Relaxed structures: Fm-3m PbS(111) on P63/m Sr3GaN3(0001)

6 cells of PbS(111) on 2 of Sr3GaN3(0001), with [1-21] along [11-20]; the film is strained by +3.7% and +3.7% in the plane and −4.4% along its normal. The learned potential PET-MAD placed the film on the substrate, for up to three pairs of terminations. DFT then relaxed up to 6 Å on each side of the interface, with the rest of the substrate held and the rest of the film rigid, and the same atoms of each slab alone.

The interface (18 Ga, 54 N, 42 Pb, 42 S and 54 Sr atoms), relaxed in r2SCAN+rVV10:
210
Lattice="7.5487 0 0 0 13.0747 0 0 0 60.48" pbc="T T F"
Ga 3.77 2.177 7.273
Ga 7.545 8.715 7.273
N 2.725 0.563 7.437
N 5.687 2.08 7.44
Sr 0.81 2.263 7.423
N 2.894 3.886 7.44
Sr 5.325 4.703 7.424
Sr 1.408 6.108 7.421
N 6.499 7.1 7.437
N 1.913 8.617 7.44
Sr 4.584 8.8 7.423
N 6.669 10.423 7.44
Sr 1.551 11.241 7.424
Sr 5.182 12.645 7.421
N 0.778 2.618 10.047
Ga 7.547 4.359 10.037
N 5.648 4.553 10.047
N 1.117 5.906 10.048
N 4.552 9.155 10.047
Ga 3.773 10.897 10.037
N 1.873 11.091 10.047
N 4.891 12.443 10.048
Sr 2.437 0.483 10.072
Sr 5.912 1.869 10.073
Sr 2.974 4.186 10.073
Sr 6.212 7.021 10.072
Sr 2.137 8.407 10.073
Sr 6.748 10.723 10.073
N 2.675 0.616 12.765
N 5.677 2.008 12.765
Ga 3.774 2.179 12.765
Sr 0.797 2.339 12.765
N 2.971 3.913 12.765
Sr 5.401 4.678 12.765
Sr 1.35 6.058 12.765
N 6.449 7.154 12.765
N 1.903 8.546 12.765
Ga 0 8.716 12.765
Sr 4.571 8.876 12.765
N 6.745 10.45 12.765
Sr 1.627 11.215 12.765
Sr 5.125 12.595 12.765
Sr 2.424 0.479 15.465
Sr 5.922 1.86 15.465
N 0.804 2.625 15.465
Sr 2.977 4.199 15.465
Ga 0 4.358 15.465
N 5.646 4.529 15.465
N 1.099 5.921 15.465
Sr 6.198 7.017 15.465
Sr 2.147 8.397 15.465
N 4.578 9.162 15.465
Sr 6.752 10.736 15.465
Ga 3.774 10.896 15.465
N 1.871 11.066 15.465
N 4.874 12.458 15.465
N 2.675 0.616 18.166
N 5.677 2.008 18.166
Ga 3.774 2.179 18.166
Sr 0.797 2.339 18.166
N 2.971 3.913 18.166
Sr 5.401 4.678 18.166
Sr 1.35 6.058 18.166
N 6.449 7.154 18.166
N 1.903 8.546 18.166
Ga 0 8.716 18.166
Sr 4.571 8.876 18.166
N 6.745 10.45 18.166
Sr 1.627 11.215 18.166
Sr 5.125 12.595 18.166
Sr 2.424 0.479 20.866
Sr 5.922 1.86 20.866
N 0.804 2.625 20.866
Sr 2.977 4.199 20.866
Ga 0 4.358 20.866
N 5.646 4.529 20.866
N 1.099 5.921 20.866
Sr 6.198 7.017 20.866
Sr 2.147 8.397 20.866
N 4.578 9.162 20.866
Sr 6.752 10.736 20.866
Ga 3.774 10.896 20.866
N 1.871 11.066 20.866
N 4.874 12.458 20.866
N 2.675 0.616 23.567
N 5.677 2.008 23.567
Ga 3.774 2.179 23.567
Sr 0.797 2.339 23.567
N 2.971 3.913 23.567
Sr 5.401 4.678 23.567
Sr 1.35 6.058 23.567
N 6.449 7.154 23.567
N 1.903 8.546 23.567
Ga 0 8.716 23.567
Sr 4.571 8.876 23.567
N 6.745 10.45 23.567
Sr 1.627 11.215 23.567
Sr 5.125 12.595 23.567
Sr 5.947 1.83 26.199
N 5.674 4.548 26.232
Sr 6.194 7.015 26.195
Sr 6.731 10.75 26.233
Sr 2.466 0.488 26.318
Sr 3.01 4.157 26.291
Ga 0.017 4.351 26.289
N 1.168 5.885 26.262
Sr 2.104 8.423 26.26
N 4.507 9.15 26.262
Ga 3.76 10.901 26.294
N 1.859 11.093 26.326
N 4.849 12.45 26.277
N 0.841 2.621 26.351
N 5.592 2.031 28.609
N 6.539 7.182 28.66
N 6.765 10.425 28.72
Sr 1.297 6.065 28.878
Sr 4.678 8.893 28.889
Ga 3.806 2.167 29.011
Sr 0.542 2.318 29.032
Ga 7.514 8.734 28.985
Sr 1.56 11.251 28.966
N 2.603 0.639 29.15
N 2.882 3.866 29.115
Sr 5.381 4.861 29.054
N 1.927 8.576 29.093
Sr 5.369 12.545 29.182
S 7.531 4.611 31.101
S 3.724 10.986 31.238
Pb 2.338 8.535 31.289
Pb 2.538 0.381 31.403
Pb 2.654 3.916 31.411
S 4.138 6.166 31.626
S 4.982 2.067 31.706
S 7.376 12.563 31.719
S 7.271 8.607 32.165
Pb 5.688 4.294 33.069
Pb 5.252 0.012 33.465
Pb 0.844 10.767 33.561
Pb 4.986 8.515 33.662
Pb 1.04 6.59 33.757
Pb 1.177 2.041 33.97
S 6.231 6.56 35.293
S 6.19 10.659 35.299
S 2.351 13.067 35.348
S 6.306 1.929 35.352
S 2.308 4.146 35.381
S 2.361 8.448 35.381
Pb 3.664 2.029 36.986
Pb 7.438 4.208 36.986
Pb 3.664 6.387 36.986
Pb 7.438 8.566 36.986
Pb 3.664 10.745 36.986
Pb 7.438 12.924 36.986
S 1.147 2.029 38.627
S 4.922 4.208 38.627
S 1.147 6.387 38.627
S 4.922 8.566 38.627
S 1.147 10.745 38.627
S 4.922 12.924 38.627
Pb 6.18 2.029 40.269
Pb 2.406 4.208 40.269
Pb 6.18 6.387 40.269
Pb 2.406 8.566 40.269
Pb 6.18 10.745 40.269
Pb 2.406 12.924 40.269
S 3.664 2.029 41.91
S 7.438 4.208 41.91
S 3.664 6.387 41.91
S 7.438 8.566 41.91
S 3.664 10.745 41.91
S 7.438 12.924 41.91
Pb 1.147 2.029 43.551
Pb 4.922 4.208 43.551
Pb 1.147 6.387 43.551
Pb 4.922 8.566 43.551
Pb 1.147 10.745 43.551
Pb 4.922 12.924 43.551
S 6.18 2.029 45.192
S 2.406 4.208 45.192
S 6.18 6.387 45.192
S 2.406 8.566 45.192
S 6.18 10.745 45.192
S 2.406 12.924 45.192
Pb 3.664 2.029 46.833
Pb 7.438 4.208 46.833
Pb 3.664 6.387 46.833
Pb 7.438 8.566 46.833
Pb 3.664 10.745 46.833
Pb 7.438 12.924 46.833
S 1.28 2.027 48.532
S 4.775 4.207 48.46
S 1.28 6.385 48.532
S 4.775 8.565 48.46
S 1.28 10.743 48.532
S 4.775 12.923 48.46
Pb 6.228 2.024 50.136
Pb 2.431 4.211 50.135
Pb 6.228 6.382 50.136
Pb 2.431 8.569 50.135
Pb 6.228 10.741 50.136
Pb 2.431 12.928 50.135
S 7.235 4.204 51.701
S 7.235 8.562 51.701
S 7.235 12.921 51.701
S 3.93 2.026 51.888
S 3.93 6.385 51.888
S 3.93 10.743 51.888
Pb 5.096 4.208 53.183
Pb 5.096 8.566 53.183
Pb 5.096 12.925 53.183

The strained slab of Fm-3m PbS(111) alone (42 Pb and 42 S atoms), relaxed in r2SCAN+rVV10:
84
Lattice="7.5487 0 0 0 13.0747 0 0 0 35.84" pbc="T T F"
Pb 2.275 4.211 6.695
Pb 2.276 8.568 6.695
Pb 2.276 12.928 6.692
S 3.452 2.032 7.972
S 3.452 6.389 7.973
S 3.452 10.749 7.971
S 0.103 4.211 8.132
S 0.104 8.569 8.132
S 0.105 12.928 8.129
Pb 1.089 2.032 9.693
Pb 4.893 4.209 9.734
Pb 1.09 6.39 9.693
Pb 4.893 8.569 9.734
Pb 1.09 10.75 9.692
Pb 4.894 12.926 9.735
S 6.075 2.031 11.312
S 6.075 6.39 11.311
S 6.076 10.748 11.311
S 2.566 4.21 11.375
S 2.567 8.569 11.375
S 2.567 12.926 11.374
Pb 3.675 2.03 12.996
Pb 7.449 4.209 12.996
Pb 3.675 6.388 12.996
Pb 7.449 8.568 12.996
Pb 3.675 10.747 12.996
Pb 7.449 12.926 12.996
S 1.159 2.03 14.638
S 4.933 4.209 14.638
S 1.159 6.388 14.638
S 4.933 8.568 14.638
S 1.159 10.747 14.638
S 4.933 12.926 14.638
Pb 6.191 2.03 16.279
Pb 2.417 4.209 16.279
Pb 6.191 6.388 16.279
Pb 2.417 8.568 16.279
Pb 6.191 10.747 16.279
Pb 2.417 12.926 16.279
S 3.675 2.03 17.92
S 7.449 4.209 17.92
S 3.675 6.388 17.92
S 7.449 8.568 17.92
S 3.675 10.747 17.92
S 7.449 12.926 17.92
Pb 1.159 2.03 19.561
Pb 4.933 4.209 19.561
Pb 1.159 6.388 19.561
Pb 4.933 8.568 19.561
Pb 1.159 10.747 19.561
Pb 4.933 12.926 19.561
S 6.191 2.03 21.202
S 2.417 4.209 21.202
S 6.191 6.388 21.202
S 2.417 8.568 21.202
S 6.191 10.747 21.202
S 2.417 12.926 21.202
Pb 3.675 2.03 22.843
Pb 7.449 4.209 22.843
Pb 3.675 6.388 22.843
Pb 7.449 8.568 22.843
Pb 3.675 10.747 22.843
Pb 7.449 12.926 22.843
S 1.291 2.028 24.543
S 4.786 4.208 24.47
S 1.291 6.386 24.543
S 4.786 8.566 24.47
S 1.291 10.745 24.543
S 4.786 12.924 24.47
Pb 6.239 2.026 26.146
Pb 2.442 4.212 26.145
Pb 6.239 6.384 26.146
Pb 2.442 8.571 26.145
Pb 6.239 10.742 26.146
Pb 2.442 12.929 26.145
S 7.247 4.205 27.712
S 7.247 8.564 27.712
S 7.247 12.922 27.712
S 3.941 2.028 27.898
S 3.941 6.386 27.898
S 3.941 10.744 27.898
Pb 5.107 4.21 29.193
Pb 5.107 8.568 29.193
Pb 5.107 12.926 29.193
